Relaxed structures: I-42m Cu2CdGeTe4(001) on F-43m BP(100)

1 cell of Cu2CdGeTe4(001) on 4 of BP(100), with [010] along [01-1]; the film is strained by +4.0% and +4.0% in the plane and −5.7% along its normal. The learned potential PET-MAD placed the film on the substrate, for up to three pairs of terminations. DFT then relaxed up to 6 Å on each side of the interface, with the rest of the substrate held and the rest of the film rigid, and the same atoms of each slab alone.

The interface (40 B, 4 Cd, 8 Cu, 4 Ge, 40 P and 16 Te atoms), relaxed in r2SCAN+rVV10:
112
Lattice="0 6.4021 0 -6.4021 0 0 0 0 57.6" pbc="T T F"
B -3.207 3.197 7.088
B -0.006 6.398 7.088
P -3.199 1.452 7.365
P -0.001 1.741 7.363
P -6.4 4.653 7.365
P -3.202 4.942 7.363
B -4.802 1.599 8.559
B -1.598 1.602 8.561
B -4.799 4.803 8.561
B -1.601 4.8 8.559
P -4.797 0 9.704
P -1.602 0 9.703
P -4.803 3.201 9.703
P -1.596 3.201 9.704
B -3.2 0.001 10.829
B 0 0 10.829
B -6.401 3.202 10.829
B -3.201 3.201 10.829
P -3.201 1.601 11.96
P 0 1.601 11.96
P -3.201 4.802 11.96
P 0 4.802 11.96
B -4.802 1.601 13.091
B -1.601 1.601 13.091
B -4.802 4.802 13.091
B -1.601 4.802 13.091
P -4.802 0 14.223
P -1.601 0 14.223
P -4.802 3.201 14.223
P -1.601 3.201 14.223
B -3.201 0 15.355
B 0 0 15.355
B -3.201 3.201 15.355
B 0 3.201 15.355
P -3.201 1.601 16.487
P 0 1.601 16.487
P -3.201 4.802 16.487
P 0 4.802 16.487
B -4.802 1.601 17.618
B -1.601 1.601 17.618
B -4.802 4.802 17.618
B -1.601 4.802 17.618
P -4.802 0 18.75
P -1.601 0 18.75
P -4.802 3.201 18.75
P -1.601 3.201 18.75
B -3.201 0 19.882
B 0 0 19.882
B -3.201 3.201 19.882
B 0 3.201 19.882
P -3.201 1.601 21.014
P 0 1.601 21.014
P -3.201 4.802 21.014
P 0 4.802 21.014
B -4.802 1.601 22.145
B -1.601 1.601 22.145
B -4.802 4.802 22.145
B -1.601 4.802 22.145
P -4.801 0.005 23.28
P -1.603 0.004 23.282
P -4.799 3.198 23.274
P -1.601 3.198 23.274
B -6.401 0.011 24.413
B -3.205 0.001 24.424
B -6.4 3.198 24.404
B -3.2 3.197 24.407
P -6.398 4.799 25.515
P -3.201 4.792 25.543
P -3.204 1.608 25.555
P -0.002 1.615 25.562
B -4.794 1.595 26.715
B -1.615 1.595 26.712
B -4.819 4.803 26.671
B -1.577 4.808 26.656
P -1.623 3.237 27.831
P -4.841 6.385 27.82
P -1.528 6.379 27.816
P -4.812 3.228 27.851
B -0.023 2.999 28.843
B -3.171 6.158 28.789
Cu -3.228 3.786 29.382
Te -0.233 2.272 30.818
Te -3.383 5.903 30.883
Ge -4.109 2.962 31.677
Cd -1.019 6.095 32.448
Te -5.501 4.485 33.625
Te -2.725 1.652 33.739
Cu -0.913 3.063 34.936
Cu -4.113 6.264 34.938
Te -5.817 1.361 36.176
Te -2.411 4.765 36.178
Cd -4.113 3.06 37.752
Ge -0.912 6.263 37.752
Te -2.409 1.36 39.327
Te -5.816 4.766 39.325
Cu -0.912 3.063 40.567
Cu -4.114 6.264 40.565
Te -5.612 1.564 41.807
Te -2.616 4.562 41.806
Ge -4.113 3.062 43.381
Cd -0.912 6.261 43.382
Te -2.615 1.565 44.955
Te -5.611 4.561 44.957
Cu -0.913 3.063 46.195
Cu -4.113 6.264 46.196
Te -5.806 1.363 47.425
Te -2.429 4.76 47.428
Ge -0.917 6.26 48.986
Cd -4.115 3.052 49.063
Te -2.255 1.455 50.599
Te -5.937 4.695 50.598
Cu -4.111 6.292 50.593

The strained slab of I-42m Cu2CdGeTe4(001) alone (4 Cd, 8 Cu, 4 Ge and 16 Te atoms), relaxed in r2SCAN+rVV10:
32
Lattice="0 6.4021 0 -6.4021 0 0 0 0 33.6" pbc="T T F"
Te -5.471 1.53 6.741
Cu -0.909 3.103 6.73
Te -2.744 4.68 6.743
Cd -0.906 6.308 8.296
Ge -4.109 3.106 8.367
Te -2.595 1.604 9.936
Te -5.619 4.611 9.936
Cu -0.908 3.109 11.172
Cu -4.107 6.31 11.174
Te -5.811 1.406 12.412
Te -2.405 4.811 12.414
Cd -4.107 3.106 13.989
Ge -0.906 6.309 13.988
Te -2.404 1.405 15.563
Te -5.811 4.811 15.562
Cu -0.906 3.109 16.803
Cu -4.109 6.31 16.802
Te -5.606 1.61 18.044
Te -2.611 4.607 18.042
Ge -4.107 3.108 19.617
Cd -0.906 6.307 19.618
Te -2.61 1.61 21.191
Te -5.605 4.606 21.193
Cu -0.908 3.109 22.431
Cu -4.107 6.31 22.433
Te -5.801 1.409 23.661
Te -2.424 4.806 23.664
Ge -0.911 6.305 25.222
Cd -4.11 3.097 25.299
Te -2.25 1.5 26.836
Te -5.932 4.74 26.834
Cu -4.106 6.338 26.829

The interface (40 B, 4 Cd, 8 Cu, 4 Ge, 40 P and 16 Te atoms), relaxed in r2SCAN+rVV10:
112
Lattice="0 6.4021 0 -6.4021 0 0 0 0 60.48" pbc="T T F"
P -3.2 1.593 7.924
P -6.401 4.794 7.924
B -4.329 1.6 9.393
B -2.072 1.602 9.397
B -5.274 4.803 9.397
B -1.128 4.801 9.393
P -4.801 0 10.373
P -1.599 0 10.371
P -4.8 3.201 10.371
P -1.599 3.201 10.373
B -6.401 0.044 11.527
B -6.401 3.156 11.528
B -3.2 3.245 11.527
B -3.2 6.357 11.528
P -3.2 1.6 12.639
P -6.401 4.801 12.639
P 0 1.599 12.678
P -3.201 4.801 12.678
B -4.802 1.601 13.79
B -1.601 1.601 13.79
B -4.802 4.802 13.79
B -1.601 4.802 13.79
P -4.802 0 14.922
P -1.601 0 14.922
P -4.802 3.201 14.922
P -1.601 3.201 14.922
B -3.201 0 16.054
B 0 0 16.054
B -3.201 3.201 16.054
B 0 3.201 16.054
P -3.201 1.601 17.185
P 0 1.601 17.185
P -3.201 4.802 17.185
P 0 4.802 17.185
B -4.802 1.601 18.317
B -1.601 1.601 18.317
B -4.802 4.802 18.317
B -1.601 4.802 18.317
P -4.802 0 19.449
P -1.601 0 19.449
P -4.802 3.201 19.449
P -1.601 3.201 19.449
B -3.201 0 20.58
B 0 0 20.58
B -3.201 3.201 20.58
B 0 3.201 20.58
P -3.201 1.601 21.712
P 0 1.601 21.712
P -3.201 4.802 21.712
P 0 4.802 21.712
B -4.802 1.601 22.844
B -1.601 1.601 22.844
B -4.802 4.802 22.844
B -1.601 4.802 22.844
P -4.802 0 23.976
P -1.601 0 23.976
P -4.802 3.201 23.976
P -1.601 3.201 23.976
B -6.397 0.004 25.11
B -6.396 3.199 25.106
B -3.203 3.21 25.107
B -3.203 6.393 25.106
P -3.189 1.599 26.213
P -6.396 4.799 26.234
P -6.39 1.605 26.25
P -3.215 4.802 26.265
B -4.757 1.605 27.353
B -1.609 1.604 27.359
B -4.835 4.803 27.42
B -1.582 4.802 27.351
P -1.624 3.223 28.506
P -1.616 6.382 28.498
P -4.776 0.037 28.553
P -4.782 3.165 28.562
B -0.019 0.422 29.475
B -0.032 2.8 29.483
B -3.167 6.358 29.624
B -3.178 3.299 29.657
Cu -2.804 1.57 30.929
P -0.483 1.615 30.869
P -3.453 4.862 30.881
Te -1.382 4.616 32.401
Te -4.637 1.929 32.65
Cd -6.216 0.068 34.121
Ge -2.955 3.328 34.149
Te -1.408 1.846 35.712
Te -4.441 4.894 35.715
Cu -2.93 0.174 36.968
Cu -6.131 3.373 36.969
Te -4.633 1.671 38.209
Te -1.228 5.077 38.208
Ge -6.13 0.172 39.783
Cd -2.928 3.373 39.784
Te -1.227 1.67 41.359
Te -4.633 5.076 41.357
Cu -2.93 0.172 42.599
Cu -6.131 3.375 42.597
Te -4.429 1.876 43.837
Te -1.431 4.872 43.839
Cd -6.129 0.172 45.413
Ge -2.929 3.373 45.413
Te -1.432 1.875 46.987
Te -4.428 4.871 46.988
Cu -2.93 0.174 48.227
Cu -6.131 3.373 48.228
Te -4.627 1.689 49.459
Te -1.23 5.066 49.457
Ge -6.127 0.177 51.017
Cd -2.919 3.376 51.095
Te -1.322 1.516 52.631
Cu -6.159 3.371 52.625
Te -4.562 5.197 52.63
